Relaxed structures from a DFT study of F on N's site next to interstitial H in GaN (P63mc)

They can include metastable forms and reference structures, such as a clean host or a free molecule. Learned potentials proposed many of the starting structures, and made any amorphous part.

A periodic cell (FGa78HN77, charge +1), relaxed in r2SCAN:
157
Lattice="11.1433 -2.7573 5.1844 -1.5919 -8.2718 10.3687 6.3676 -5.5145 -10.3687" pbc="T T T"
N 7.955 -6.434 -8.407
Ga 6.359 -7.357 -7.78
N 4.756 -4.609 -5.851
N 6.363 -7.361 -5.825
N 9.556 -7.358 -5.826
N 12.736 -7.356 -5.825
Ga 6.363 -9.197 -5.18
Ga 7.959 -6.457 -5.219
Ga 4.775 -6.438 -5.19
Ga 11.145 -6.437 -5.187
N 6.296 -3.637 -3.328
N 6.371 -9.174 -3.222
N 9.553 -9.194 -3.234
N 12.737 -9.195 -3.232
N 15.914 -9.199 -3.238
N 4.781 -6.428 -3.23
N 7.965 -6.43 -3.235
N 11.144 -6.439 -3.234
N 3.164 -3.669 -3.239
Ga 7.909 -4.556 -2.934
Ga 4.78 -10.101 -2.591
Ga 7.959 -10.105 -2.591
Ga 11.148 -10.115 -2.593
Ga 14.326 -10.117 -2.59
Ga 9.565 -7.363 -2.594
Ga 12.738 -7.359 -2.593
Ga 15.906 -7.36 -2.614
Ga 6.372 -7.337 -2.585
Ga 4.752 -4.587 -2.621
F 7.546 -4.13 -1.076
N 4.723 -4.585 -0.657
N 11.214 -4.614 -0.652
N 6.361 -12.862 -0.635
N 4.786 -10.091 -0.638
N 7.959 -10.101 -0.637
N 11.171 -10.14 -0.642
N 14.334 -10.122 -0.638
N 9.609 -7.433 -0.649
N 12.746 -7.367 -0.642
N 3.202 -7.341 -0.638
N 6.419 -7.295 -0.624
N 3.168 -1.83 -0.637
Ga 11.156 -11.967 -0.001
Ga 14.328 -11.956 0.003
Ga 4.777 -11.935 0.006
Ga 7.944 -11.933 0.004
Ga 3.186 -9.182 -0.004
Ga 6.375 -9.177 0.001
Ga 9.584 -9.25 0.004
Ga 12.747 -9.203 0.001
Ga 11.163 -6.455 0.001
Ga 4.787 -6.42 0.011
Ga 14.324 -6.436 -0.01
Ga 3.125 -3.669 -0.001
Ga 6.11 -3.511 0.047
Ga 1.579 -0.91 0.009
Ga 8.062 -6.595 0.115
H 8.815 -5.132 0.062
N 3.18 -9.184 1.945
N 6.369 -9.189 1.949
N 6.376 -3.683 1.928
N 9.548 -14.708 1.953
N 11.147 -11.956 1.951
N 4.772 -11.946 1.959
N 7.957 -11.948 1.959
N 14.329 -11.946 1.956
N 9.561 -9.204 1.957
N 12.738 -9.195 1.954
N 7.953 -6.48 2.032
N 1.588 -6.432 1.953
N 4.778 -6.434 1.958
N 11.133 -6.435 1.955
N 3.183 -3.679 1.951
N 9.572 -3.658 2.014
Ga 6.365 -12.866 2.592
Ga 9.555 -12.866 2.589
Ga 12.739 -12.866 2.592
Ga 4.772 -10.1 2.574
Ga 7.961 -10.107 2.59
Ga 11.151 -10.12 2.597
Ga 14.331 -10.108 2.593
Ga 3.177 -7.35 2.592
Ga 6.347 -7.37 2.629
Ga 9.571 -7.379 2.631
Ga 12.727 -7.357 2.588
Ga 1.587 -4.598 2.599
Ga 4.767 -4.605 2.603
Ga 7.973 -4.613 2.59
Ga 11.163 -4.607 2.622
Ga 3.182 -1.84 2.59
Ga 6.371 -1.826 2.602
N 9.562 -12.872 4.54
N 12.742 -12.864 4.542
N 1.615 -10.114 4.538
N 4.778 -10.086 4.52
N 7.963 -10.103 4.543
N 11.148 -10.113 4.549
N 12.711 -7.358 4.541
N 3.18 -7.343 4.543
N 1.59 -4.592 4.549
N 4.779 -4.595 4.545
N 7.955 -4.597 4.539
N 14.328 -15.614 4.563
N 6.363 -12.865 4.56
N 6.358 -7.359 4.57
N 9.55 -7.362 4.571
N 11.141 -4.601 4.563
Ga 4.73 -11.923 5.101
Ga 7.983 -11.938 5.145
Ga 12.732 -14.699 5.186
Ga 11.152 -11.949 5.183
Ga 3.189 -9.178 5.177
Ga 6.369 -9.197 5.192
Ga 9.556 -9.199 5.2
Ga 12.739 -9.194 5.186
Ga 1.589 -6.428 5.187
Ga 4.77 -6.434 5.194
Ga 7.954 -6.437 5.19
Ga 11.132 -6.438 5.202
Ga 3.184 -3.682 5.185
Ga 6.37 -3.679 5.188
Ga 9.545 -3.676 5.182
N 12.727 -14.703 7.132
N 7.969 -11.951 7.119
N 11.144 -11.949 7.134
N 3.169 -9.175 7.13
N 6.366 -9.206 7.148
N 1.583 -6.425 7.138
N 4.774 -6.438 7.142
N 7.957 -6.44 7.142
N 11.139 -6.44 7.149
N 9.543 -9.204 7.154
Ga 9.564 -12.877 7.767
Ga 12.738 -12.867 7.77
Ga 1.587 -10.104 7.775
Ga 4.753 -10.092 7.758
Ga 7.954 -10.124 7.79
Ga 11.144 -10.113 7.78
Ga 6.367 -7.359 7.778
Ga 9.546 -7.36 7.782
Ga -0.002 -7.349 7.781
Ga 3.174 -7.339 7.775
N 11.144 -10.112 9.733
N 4.723 -10.034 9.72
N 6.379 -7.377 9.732
N 9.548 -7.368 9.736
N 3.168 -7.319 9.728
N 7.948 -10.175 9.751
Ga 11.19 -11.947 10.37
Ga 6.364 -9.207 10.377
Ga 9.551 -9.2 10.377
Ga 3.136 -9.131 10.371
Ga 8.121 -11.962 10.467
N 11.141 -11.945 12.323
N 6.369 -9.195 12.326
N 9.55 -9.184 12.327
Ga 7.964 -10.088 12.989
